Relaxed structures from a DFT study of Fe on Si's site at the 30° Shockley partial in Si (Fd-3m)

They can include metastable forms and reference structures, such as a clean host or a free molecule. Learned potentials proposed many of the starting structures, and made any amorphous part.

The defect in the dipole's cell (FeSi575, net moment 2 μB), relaxed in r2SCAN:
576
Lattice="20.5541 -18.8822 0.9265 19.5229 18.8822 -0.7957 0 0 15.3992" pbc="T T T"
Si 11.992 9.032 -0.329
Si 27.57 9.825 -0.254
Si 16.501 5.89 -0.156
Si 25.388 6.669 -0.164
Si 25.365 9.019 -0.178
Si 14.23 9.818 -0.212
Si 14.253 12.191 -0.2
Si 16.553 3.533 -0.087
Si 23.235 3.529 -0.064
Si 23.178 5.881 -0.12
Si 18.727 6.667 -0.125
Si 18.707 9.024 -0.144
Si 20.931 9.806 -0.135
Si 20.938 12.163 -0.11
Si 23.158 12.949 -0.132
Si 16.499 12.956 -0.127
Si 16.553 15.315 -0.056
Si 23.191 15.306 -0.068
Si 21.027 2.74 -0.044
Si 18.795 16.105 -0.027
Si 12.381 -0.41 0.141
Si 18.924 -0.398 0.082
Si 14.553 0.39 0.068
Si 21.131 0.386 0.065
Si 25.773 -2.747 0.248
Si 12.424 -2.777 0.268
Si 10.29 -6.033 0.442
Si 10.285 -3.724 0.439
Si 30.336 -3.431 0.39
Si 30.329 -5.829 0.475
Si 8.05 -6.725 0.56
Si 32.631 -2.68 0.614
Si 5.875 -2.772 0.672
Si 5.946 -0.391 0.848
Si 3.779 0.409 0.939
Si 39.519 -0.409 1.072
Si 37.319 0.393 1.115
Si 4.059 2.764 1.163
Si 6.329 3.531 1.241
Si 6.376 5.896 1.316
Fe 32.8 -0.477 1.363
Si 33.125 3.613 1.464
Si 33.138 5.951 1.495
Si 8.626 6.652 1.512
Si 28.707 6.716 1.626
Si 28.692 9.055 1.641
Si 10.876 9.855 1.565
Si 9.184 -0.622 1.718
Si 10.95 2.695 1.678
Si 30.931 2.856 1.712
Si 13.136 5.881 1.673
Si 26.512 5.893 1.749
Si 15.356 9.035 1.724
Si 13.174 3.517 1.758
Si 26.562 3.539 1.804
Si 19.846 5.88 1.809
Si 15.367 6.671 1.751
Si 22.064 6.663 1.804
Si 22.04 9.016 1.787
Si 17.589 9.811 1.776
Si 24.256 9.799 1.754
Si 24.255 12.148 1.775
Si 17.604 12.171 1.8
Si 19.835 12.954 1.822
Si 24.499 0.389 1.945
Si 17.684 2.744 1.86
Si 24.362 2.743 1.86
Si 19.902 3.525 1.869
Si 19.881 15.312 1.892
Si 22.108 16.106 1.879
Si 15.602 -0.399 2.041
Si 22.29 -0.401 1.979
Si 28.962 -0.37 1.974
Si 11.246 0.369 2.037
Si 17.808 0.391 2.003
Si 17.951 -16.122 2.105
Si 20.178 -15.322 2.083
Si 20.186 -3.535 2.111
Si 15.729 -2.753 2.129
Si 22.405 -2.753 2.115
Si 20.234 -12.964 2.155
Si 15.823 -12.155 2.212
Si 22.466 -12.179 2.168
Si 15.825 -9.806 2.236
Si 22.487 -9.819 2.196
Si 18.04 -9.025 2.195
Si 24.722 -9.038 2.239
Si 18.02 -6.671 2.181
Si 24.718 -6.675 2.216
Si 13.573 -5.904 2.247
Si 20.238 -5.889 2.168
Si 13.53 -3.551 2.194
Si 26.93 -3.521 2.205
Si 26.952 -5.886 2.289
Si 9.169 -2.882 2.33
Si 29.166 -2.702 2.279
Si 29.202 -9.845 2.393
Si 11.391 -9.064 2.358
Si 11.378 -6.726 2.377
Si 31.446 -6.638 2.44
Si 6.943 -5.955 2.503
Si 6.96 -3.616 2.546
Si 31.042 0.633 2.493
Si 33.675 -5.829 2.611
Si 33.718 -3.419 2.653
Si 7.251 0.367 2.695
Si 35.995 -2.745 2.791
Si 2.704 -0.407 2.856
Si 0.511 0.399 2.906
Si 36.142 -0.381 2.991
Si 7.475 2.707 3.149
Si 33.948 0.493 3.178
Si 34.184 2.829 3.378
Si 32.032 6.72 3.443
Si 9.747 3.435 3.533
Si 9.753 5.828 3.471
Si 11.991 9.039 3.517
Si 29.8 3.724 3.586
Si 29.792 6.032 3.565
Si 11.988 6.655 3.568
Si 14.223 9.843 3.622
Si 27.585 9.812 3.593
Si 14.237 12.225 3.628
Si 14.32 2.736 3.724
Si 27.667 2.769 3.734
Si 16.496 5.885 3.692
Si 23.188 5.881 3.726
Si 18.723 6.665 3.724
Si 25.399 6.673 3.68
Si 18.707 9.023 3.702
Si 25.372 9.023 3.669
Si 20.932 9.807 3.712
Si 20.945 12.165 3.735
Si 16.487 12.97 3.718
Si 23.167 12.951 3.714
Si 27.75 0.402 3.849
Si 21.034 2.741 3.802
Si 16.546 3.526 3.763
Si 23.243 3.527 3.781
Si 16.535 15.332 3.791
Si 23.213 15.309 3.775
Si 18.776 16.112 3.826
Si 18.965 -0.396 3.918
Si 25.564 -0.398 3.908
Si 14.442 0.387 3.948
Si 21.172 0.388 3.899
Si 21.267 -16.116 3.998
Si 23.511 -15.322 4.021
Si 19.063 -2.749 4.025
Si 12.228 -0.427 4.047
Si 16.883 -15.301 4.058
Si 23.572 -12.962 4.095
Si 16.917 -12.947 4.122
Si 19.137 -12.166 4.09
Si 19.148 -9.81 4.118
Si 21.373 -9.03 4.118
Si 21.357 -6.673 4.102
Si 16.907 -5.89 4.107
Si 23.584 -5.895 4.126
Si 16.854 -3.538 4.053
Si 23.54 -3.538 4.06
Si 12.418 -2.774 4.125
Si 25.765 -2.746 4.095
Si 25.816 -12.187 4.158
Si 25.845 -9.819 4.178
Si 14.716 -9.027 4.172
Si 14.696 -6.678 4.16
Si 28.097 -6.655 4.243
Si 12.511 -9.831 4.256
Si 28.085 -9.036 4.291
Si 10.247 -5.913 4.298
Si 30.334 -5.829 4.337
Si 10.226 -3.552 4.302
Si 30.354 -3.438 4.276
Si 8.047 -6.724 4.41
Si 5.916 -2.792 4.512
Si 32.629 -2.687 4.629
Si 6.125 -0.429 4.633
Si 3.916 0.391 4.74
Si 39.441 -0.399 4.929
Si 30.912 0.658 4.902
Si 37.23 0.409 4.983
Si 4.078 2.755 5
Si 32.966 -0.37 5.118
Si 6.342 3.519 5.074
Si 6.383 5.888 5.156
Si 33.124 3.659 5.316
Si 33.136 5.985 5.361
Si 8.63 6.646 5.357
Si 10.875 9.845 5.417
Si 10.922 2.681 5.542
Si 30.923 2.92 5.451
Si 13.127 5.871 5.524
Si 28.698 6.729 5.526
Si 28.689 9.065 5.517
Si 13.16 3.502 5.611
Si 26.504 5.9 5.605
Si 15.359 6.669 5.594
Si 22.066 6.662 5.648
Si 15.351 9.037 5.559
Si 22.04 9.015 5.633
Si 17.588 9.809 5.619
Si 24.256 9.797 5.602
Si 24.251 12.145 5.628
Si 17.605 12.17 5.638
Si 17.689 2.744 5.704
Si 24.352 2.745 5.718
Si 19.906 3.526 5.714
Si 26.548 3.547 5.655
Si 19.849 5.88 5.654
Si 19.837 12.954 5.664
Si 19.889 15.313 5.729
Si 22.117 16.108 5.716
Si 15.637 -0.4 5.846
Si 28.959 -0.352 5.755
Si 17.834 0.392 5.822
Si 24.467 0.391 5.831
Si 20.174 -15.32 5.939
Si 22.266 -0.401 5.852
Si 17.942 -16.113 5.967
Si 20.231 -12.961 6.007
Si 22.462 -12.175 6.02
Si 22.487 -9.815 6.047
Si 18.043 -9.019 6.048
Si 18.019 -6.668 6.036
Si 20.237 -5.888 6.021
Si 13.537 -3.554 6.043
Si 20.184 -3.534 5.963
Si 15.735 -2.753 5.97
Si 22.402 -2.753 5.966
Si 11.091 0.349 5.987
Si 15.829 -12.143 6.064
Si 15.827 -9.797 6.089
Si 24.721 -9.035 6.091
Si 24.717 -6.671 6.067
Si 13.579 -5.907 6.09
Si 26.951 -5.88 6.139
Si 26.923 -3.512 6.059
Si 29.157 -2.689 6.13
Si 29.202 -9.852 6.242
Si 11.39 -9.064 6.186
Si 11.381 -6.728 6.179
Si 31.447 -6.654 6.3
Si 9.145 -2.874 6.308
Si 6.938 -5.959 6.357
Si 6.944 -3.621 6.424
Si 33.69 -5.886 6.493
Si 33.728 -3.517 6.565
Si 2.754 -0.403 6.642
Si 7.088 0.393 6.647
Si 35.992 -2.759 6.66
Si 0.554 0.4 6.701
Si 36.155 -0.396 6.931
Si 9.14 -0.621 6.96
Si 7.445 2.723 7.018
Si 33.96 0.43 7.097
Si 34.16 2.792 7.205
Si 9.745 5.828 7.324
Si 32.025 6.738 7.306
Si 9.73 3.441 7.389
Si 29.839 3.583 7.437
Si 29.823 5.935 7.421
Si 11.984 6.648 7.419
Si 11.993 9.027 7.367
Si 27.569 9.828 7.447
Si 16.502 5.888 7.534
Si 25.386 6.672 7.534
Si 18.708 9.023 7.548
Si 25.365 9.021 7.521
Si 14.233 9.809 7.477
Si 14.26 12.175 7.487
Si 14.334 2.736 7.57
Si 27.658 2.774 7.582
Si 16.554 3.532 7.607
Si 23.232 3.529 7.634
Si 23.177 5.882 7.578
Si 18.728 6.666 7.57
Si 20.932 9.805 7.56
Si 20.939 12.163 7.583
Si 23.159 12.949 7.564
Si 16.502 12.951 7.567
Si 16.56 15.309 7.637
Si 23.192 15.306 7.627
Si 25.627 -0.394 7.749
Si 27.828 0.426 7.676
Si 21.025 2.74 7.654
Si 18.801 16.104 7.671
Si 21.281 -16.117 7.841
Si 12.381 -0.411 7.841
Si 18.925 -0.396 7.779
Si 14.555 0.389 7.767
Si 21.132 0.387 7.759
Si 16.86 -15.31 7.915
Si 23.523 -15.326 7.86
Si 23.578 -12.966 7.938
Si 19.131 -12.172 7.943
Si 16.846 -3.534 7.905
Si 23.536 -3.536 7.91
Si 19.055 -2.749 7.877
Si 25.761 -2.746 7.947
Si 16.909 -12.954 7.976
Si 25.821 -12.196 8.002
Si 19.147 -9.814 7.968
Si 25.844 -9.826 8.026
Si 14.71 -9.027 8.026
Si 21.371 -9.032 7.969
Si 14.686 -6.678 8.015
Si 21.357 -6.674 7.952
Si 16.897 -5.888 7.96
Si 23.583 -5.894 7.976
Si 12.425 -2.778 7.968
Si 12.493 -9.803 8.115
Si 28.083 -9.043 8.14
Si 28.089 -6.662 8.093
Si 10.291 -6.035 8.144
Si 10.286 -3.726 8.14
Si 30.33 -3.446 8.132
Si 30.324 -5.838 8.189
Si 8.049 -6.723 8.261
Si 5.876 -2.774 8.368
Si 32.6 -2.714 8.498
Si 5.941 -0.392 8.54
Si 3.773 0.408 8.629
Si 39.554 -0.411 8.761
Si 37.369 0.398 8.81
Si 4.057 2.761 8.861
Si 6.327 3.527 8.94
Si 32.819 -0.38 9
Si 6.373 5.891 9.015
Si 33.116 3.612 9.171
Si 33.134 5.951 9.204
Si 8.624 6.644 9.211
Si 28.697 6.732 9.341
Si 10.875 9.834 9.264
Si 9.181 -0.623 9.416
Si 10.949 2.693 9.376
Si 30.908 2.88 9.387
Si 13.137 5.877 9.37
Si 15.371 6.66 9.445
Si 15.362 9.018 9.412
Si 28.687 9.067 9.35
Si 13.174 3.514 9.457
Si 26.547 3.549 9.508
Si 19.846 5.881 9.507
Si 26.505 5.902 9.453
Si 22.063 6.663 9.503
Si 22.039 9.017 9.485
Si 17.593 9.803 9.47
Si 24.255 9.799 9.454
Si 24.253 12.149 9.474
Si 17.612 12.161 9.492
Si 19.84 12.949 9.518
Si 17.684 2.746 9.56
Si 24.351 2.746 9.563
Si 19.903 3.526 9.569
Si 19.891 15.307 9.587
Si 22.115 16.105 9.576
Si 15.605 -0.398 9.741
Si 22.274 -0.4 9.683
Si 28.834 -0.377 9.665
Si 11.243 0.367 9.736
Si 17.812 0.393 9.703
Si 24.475 0.392 9.654
Si 17.963 -16.116 9.805
Si 20.187 -15.32 9.783
Si 20.181 -3.535 9.811
Si 15.73 -2.752 9.829
Si 22.398 -2.754 9.814
Si 20.238 -12.963 9.855
Si 15.822 -12.155 9.918
Si 22.468 -12.18 9.868
Si 15.823 -9.807 9.939
Si 22.486 -9.82 9.896
Si 18.039 -9.025 9.897
Si 24.719 -9.042 9.939
Si 18.018 -6.672 9.882
Si 24.709 -6.68 9.917
Si 13.574 -5.903 9.949
Si 20.235 -5.89 9.869
Si 13.531 -3.55 9.895
Si 26.903 -3.529 9.911
Si 26.94 -5.893 9.991
Si 9.168 -2.882 10.03
Si 29.126 -2.708 9.988
Si 30.895 0.615 9.979
Si 29.199 -9.856 10.092
Si 11.39 -9.061 10.071
Si 11.378 -6.723 10.083
Si 31.451 -6.666 10.143
Si 6.942 -5.955 10.204
Si 6.959 -3.616 10.246
Si 33.702 -5.916 10.329
Si 33.75 -3.553 10.392
Si 7.245 0.365 10.393
Si 36.016 -2.782 10.495
Si 2.716 -0.409 10.555
Si 0.528 0.396 10.606
Si 36.293 -0.428 10.719
Si 34.131 0.369 10.833
Si 7.472 2.704 10.848
Si 34.198 2.748 11.038
Si 9.745 3.43 11.232
Si 9.751 5.821 11.17
Si 32.034 6.703 11.156
Si 11.993 9.023 11.217
Si 29.797 3.713 11.28
Si 29.791 6.022 11.269
Si 11.987 6.643 11.268
Si 14.237 9.791 11.323
Si 27.582 9.814 11.302
Si 14.266 12.151 11.328
Si 14.32 2.737 11.425
Si 27.657 2.769 11.431
Si 16.496 5.885 11.393
Si 23.185 5.882 11.429
Si 18.723 6.664 11.424
Si 25.395 6.676 11.386
Si 18.707 9.022 11.403
Si 25.369 9.026 11.372
Si 20.932 9.806 11.413
Si 20.945 12.163 11.436
Si 16.502 12.94 11.418
Si 23.167 12.95 11.415
Si 21.033 2.742 11.505
Si 16.547 3.527 11.464
Si 23.241 3.528 11.487
Si 16.561 15.297 11.487
Si 23.213 15.308 11.476
Si 18.795 16.1 11.524
Si 18.965 -0.394 11.623
Si 25.533 -0.4 11.622
Si 14.443 0.387 11.647
Si 21.171 0.389 11.609
Si 27.705 0.403 11.56
Si 21.269 -16.119 11.701
Si 23.511 -15.324 11.722
Si 19.061 -2.749 11.727
Si 12.228 -0.427 11.746
Si 16.879 -15.322 11.757
Si 16.915 -12.964 11.822
Si 23.572 -12.965 11.796
Si 19.134 -12.175 11.79
Si 19.145 -9.818 11.818
Si 21.369 -9.036 11.818
Si 21.351 -6.679 11.802
Si 16.906 -5.892 11.809
Si 23.577 -5.9 11.826
Si 16.853 -3.539 11.754
Si 23.525 -3.543 11.761
Si 12.417 -2.772 11.825
Si 25.743 -2.749 11.797
Si 25.815 -12.191 11.858
Si 25.841 -9.824 11.878
Si 14.715 -9.03 11.875
Si 14.695 -6.68 11.862
Si 28.09 -6.667 11.939
Si 12.513 -9.843 11.964
Si 28.082 -9.046 11.99
Si 10.245 -5.91 12.001
Si 30.328 -5.851 12.029
Si 10.225 -3.549 12.003
Si 30.343 -3.465 11.964
Si 8.045 -6.721 12.115
Si 5.916 -2.792 12.213
Si 32.63 -2.755 12.303
Si 6.125 -0.429 12.337
Si 3.915 0.39 12.446
Si 30.959 0.592 12.434
Si 39.492 -0.414 12.648
Si 33.009 -0.441 12.722
Si 37.298 0.384 12.703
Si 4.077 2.753 12.703
Si 6.341 3.517 12.775
Si 6.382 5.885 12.857
Si 33.144 3.564 13.007
Si 30.936 2.843 13.105
Si 33.147 5.916 13.056
Si 8.628 6.641 13.057
Si 10.873 9.833 13.114
Si 10.922 2.681 13.242
Si 13.127 5.87 13.227
Si 28.705 6.715 13.233
Si 28.692 9.054 13.22
Si 13.159 3.501 13.312
Si 26.506 5.897 13.308
Si 15.361 6.663 13.303
Si 15.355 9.027 13.274
Si 22.038 9.016 13.336
Si 17.59 9.804 13.325
Si 24.253 9.798 13.305
Si 24.25 12.146 13.33
Si 17.61 12.163 13.348
Si 29.002 -0.362 13.405
Si 17.688 2.746 13.408
Si 24.356 2.743 13.422
Si 19.905 3.527 13.417
Si 26.554 3.544 13.359
Si 19.847 5.881 13.357
Si 22.064 6.663 13.351
Si 19.84 12.95 13.369
Si 19.892 15.307 13.435
Si 22.119 16.106 13.42
Si 15.636 -0.399 13.547
Si 17.832 0.393 13.526
Si 20.171 -15.325 13.642
Si 22.269 -0.401 13.565
Si 24.473 0.39 13.553
Si 17.942 -16.13 13.667
Si 20.23 -12.967 13.708
Si 22.461 -12.178 13.721
Si 22.485 -9.818 13.747
Si 18.038 -9.029 13.748
Si 18.016 -6.675 13.736
Si 20.234 -5.892 13.722
Si 13.536 -3.554 13.743
Si 20.181 -3.536 13.665
Si 26.913 -3.518 13.749
Si 15.734 -2.753 13.67
Si 22.399 -2.755 13.67
Si 11.09 0.349 13.687
Si 15.824 -12.165 13.763
Si 15.823 -9.813 13.789
Si 24.719 -9.038 13.791
Si 24.714 -6.675 13.765
Si 13.578 -5.907 13.79
Si 26.948 -5.884 13.834
Si 29.145 -2.698 13.806
Si 29.2 -9.859 13.941
Si 11.389 -9.066 13.886
Si 11.38 -6.729 13.878
Si 31.445 -6.669 13.992
Si 9.143 -2.871 14.009
Si 6.935 -5.956 14.06
Si 6.942 -3.619 14.126
Si 33.704 -5.954 14.165
Si 33.764 -3.608 14.203
Si 36.011 -2.791 14.34
Si 7.088 0.394 14.35
Si 2.762 -0.405 14.358
Si 0.564 0.395 14.425
Si 36.156 -0.429 14.605
Si 9.14 -0.619 14.662
Si 7.446 2.724 14.719
Si 33.908 0.239 14.802
Si 34.126 2.663 14.926
Si 9.745 5.831 15.026
Si 32.034 6.715 14.988
Si 9.731 3.442 15.089
Si 29.875 3.521 15.125
Si 29.842 5.889 15.113
Si 11.984 6.651 15.121
Si 14.333 2.737 15.271
Si 27.679 2.759 15.277
Si 27.917 0.417 15.373
Si 21.28 -16.119 15.544
Si 25.684 -0.395 15.453
Si 16.823 -15.36 15.614
Si 23.522 -15.326 15.562
Si 23.578 -12.966 15.639
Si 19.118 -12.19 15.641
Si 16.845 -3.536 15.605
Si 23.543 -3.535 15.61
Si 19.054 -2.751 15.578
Si 16.892 -12.989 15.674
Si 25.822 -12.194 15.702
Si 19.141 -9.827 15.668
Si 25.846 -9.824 15.725
Si 14.709 -9.032 15.722
Si 21.367 -9.038 15.669
Si 14.685 -6.682 15.712
Si 21.357 -6.678 15.651
Si 16.896 -5.891 15.659
Si 23.586 -5.894 15.676
Si 12.496 -9.82 15.804
Si 28.086 -9.04 15.838
Si 28.092 -6.658 15.786
